Relaxed structures: P-421c Pd4Se(001) on Fm-3m MgS(100)

1 cell of Pd4Se(001) on 2 of MgS(100), with [100] along [001]; the film is strained by −1.4% and −1.4% in the plane and +2.3% along its normal. The learned potential PET-MAD placed the film on the substrate, for up to three pairs of terminations. DFT then relaxed up to 6 Å on each side of the interface, with the rest of the substrate held and the rest of the film rigid, and the same atoms of each slab alone.

The strained slab of P-421c Pd4Se(001) alone (20 Pd and 5 Se atoms), relaxed in r2SCAN+rVV10:
25
Lattice="3.6629 3.6629 0 -3.6629 3.6629 0 0 0 26.88" pbc="T T F"
Pd 1.98 2.453 6.729
Pd 1.494 5.126 6.728
Pd 0.358 0.534 7.653
Pd -0.547 3.381 7.655
Se -0.093 5.62 8.452
Pd 1.341 2.451 9.461
Pd 2.135 5.126 9.461
Pd -3.266 3.382 10.542
Pd -0.582 4.196 10.544
Se -0.091 1.957 11.437
Pd 2.123 2.462 12.331
Pd 1.356 5.12 12.329
Pd 0.407 0.51 13.431
Pd -0.589 3.404 13.43
Se -0.091 5.62 14.333
Pd 1.357 2.456 15.23
Pd 2.124 5.118 15.226
Pd -3.264 3.382 16.301
Pd -0.577 4.195 16.304
Se -0.094 1.957 17.195
Pd 2.079 2.44 18.201
Pd 1.405 5.138 18.205
Pd 0.429 0.437 19.078
Pd -0.6 3.474 19.087
Se -0.095 5.62 20.107

The interface (14 Mg, 20 Pd, 14 S and 5 Se atoms), relaxed in r2SCAN+rVV10:
53
Lattice="3.6629 3.6629 0 -3.6629 3.6629 0 0 0 44.8" pbc="T T F"
S -1.833 5.491 6.925
S 1.83 5.491 6.925
Mg -0.003 3.662 7.109
Mg 3.66 3.662 7.109
Mg 1.831 1.831 9.536
Mg 1.831 5.494 9.536
S -0.001 3.66 9.616
S -0.001 7.323 9.616
Mg 0 0 12.18
S -1.831 1.832 12.18
S 1.831 1.831 12.18
Mg 0 3.663 12.18
S 0 0 14.77
Mg -1.831 1.831 14.77
Mg 1.831 1.831 14.77
S 0 3.663 14.77
Mg 0 0 17.36
S -1.831 1.831 17.36
S 1.831 1.831 17.36
Mg 0 3.663 17.36
S 0.013 3.66 19.947
Mg -1.809 5.507 19.935
Mg -1.8 1.818 19.957
S -3.631 3.658 19.964
Mg 0.01 3.612 22.518
S -1.812 5.452 22.526
S 1.786 5.45 22.557
Mg 0.027 7.285 22.579
Pd -0.7 1.735 24.663
Pd 2.059 2.686 24.775
Se -0.973 4.065 25.523
Pd -3.197 3.633 26.437
Pd 1.159 4.623 26.561
Pd -0.486 2.633 27.511
Pd -1.464 5.546 27.527
Se 2.696 4.079 28.454
Pd -2.407 3.579 29.335
Pd 0.469 4.56 29.37
Pd -0.469 1.852 30.44
Pd 2.19 2.62 30.443
Se -0.97 4.066 31.344
Pd -3.187 3.568 32.243
Pd 1.243 4.572 32.245
Pd -0.386 2.495 33.248
Pd -1.385 5.529 33.355
Se 2.634 4.1 34.423
Pd -2.487 3.28 34.845
Pd 0.376 4.28 35.162
Pd 1.882 1.888 36.163
Pd -0.782 1.984 36.488
Pd 0.279 6.689 37.384
Pd 1.161 3.966 37.708
Se -1.241 4.006 37.928

The strained slab of P-421c Pd4Se(001) alone (20 Pd and 5 Se atoms), relaxed in r2SCAN+rVV10:
25
Lattice="3.6629 3.6629 0 -3.6629 3.6629 0 0 0 26.88" pbc="T T F"
Se -0.954 3.768 6.878
Pd -0.838 6.182 7.063
Pd 0.098 1.621 7.407
Pd 1.107 4.198 8.292
Pd -2.474 3.189 8.655
Pd -1.174 5.33 9.621
Pd -0.17 2.525 9.936
Se 2.721 3.946 10.305
Pd -2.376 3.596 11.458
Pd 0.662 4.605 11.506
Pd -0.403 1.821 12.535
Pd 2.256 2.589 12.538
Se -0.904 4.035 13.439
Pd -3.12 3.537 14.339
Pd 1.31 4.541 14.341
Pd -0.32 2.464 15.344
Pd -1.319 5.498 15.451
Se 2.701 4.069 16.519
Pd -2.421 3.249 16.941
Pd 0.442 4.249 17.258
Pd -1.714 5.52 18.258
Pd -0.716 1.953 18.584
Pd 0.345 6.658 19.479
Pd 1.227 3.935 19.804
Se -1.175 3.975 20.024

The interface (14 Mg, 20 Pd, 14 S and 5 Se atoms), relaxed in r2SCAN+rVV10:
53
Lattice="3.6629 3.6629 0 -3.6629 3.6629 0 0 0 44.8" pbc="T T F"
S -1.833 5.491 6.995
S 1.83 5.491 6.995
Mg -0.003 3.662 7.179
Mg 3.66 3.662 7.179
Mg 1.831 1.831 9.607
Mg 1.831 5.494 9.607
S -0.001 3.66 9.687
S -0.001 7.323 9.687
Mg 0 0 12.251
S -1.831 1.832 12.251
S 1.831 1.831 12.251
Mg 0 3.663 12.251
S 0 0 14.841
Mg -1.831 1.831 14.841
Mg 1.831 1.831 14.841
S 0 3.663 14.841
Mg 0 0 17.431
S -1.831 1.831 17.431
S 1.831 1.831 17.431
Mg 0 3.663 17.431
Mg -1.816 1.825 20.031
Mg 1.807 1.807 20.036
S 0.002 3.668 19.985
S -0.01 7.297 20.061
Mg 0.009 3.669 22.473
S 1.781 1.841 22.651
S -1.793 1.858 22.669
Mg 3.622 3.623 22.728
Se -0.061 4.156 25.045
Pd -2.409 4.663 25.01
Pd -1.403 1.674 25.229
Pd -0.305 6.303 26.155
Pd 0.632 2.958 26.954
Se -0.661 0.92 27.476
Pd -1.834 4.201 27.826
Pd 0.845 5.298 28.429
Pd 2.356 3.075 29.36
Pd -0.288 2.316 29.504
Se -0.848 4.521 30.279
Pd -3.064 4.023 31.179
Pd 1.366 5.027 31.181
Pd -0.351 3.075 32.281
Pd -1.347 5.97 32.28
Se -0.847 0.858 33.161
Pd -2.285 4.035 34.066
Pd 0.59 5.01 34.07
Pd -0.368 2.289 35.131
Pd 2.339 3.095 35.132
Se -0.852 4.52 36.121
Pd -3.081 4.071 36.98
Pd 1.38 4.975 36.981
Pd 2.317 2.469 37.836
Pd -0.356 2.915 37.839

The strained slab of P-421c Pd4Se(001) alone (20 Pd and 5 Se atoms), relaxed in r2SCAN+rVV10:
25
Lattice="3.6629 3.6629 0 -3.6629 3.6629 0 0 0 26.88" pbc="T T F"
Se -0.909 4.455 6.796
Pd -3.082 3.953 7.792
Pd 1.263 4.957 7.792
Pd -0.418 3.002 8.712
Pd -1.401 5.908 8.712
Se 2.754 4.455 9.665
Pd -2.34 3.954 10.573
Pd 0.521 4.957 10.573
Pd -0.402 2.229 11.652
Pd 2.247 3.018 11.654
Se -0.907 4.454 12.548
Pd -3.124 3.956 13.448
Pd 1.306 4.96 13.45
Pd -1.406 5.902 14.549
Pd -0.411 3.008 14.55
Se 2.756 4.454 15.43
Pd -2.345 3.968 16.335
Pd 0.53 4.943 16.338
Pd -0.428 2.222 17.4
Pd 2.279 3.028 17.4
Se -0.912 4.453 18.39
Pd -3.141 4.004 19.249
Pd 1.32 4.908 19.25
Pd 2.257 2.402 20.105
Pd -0.415 2.847 20.108
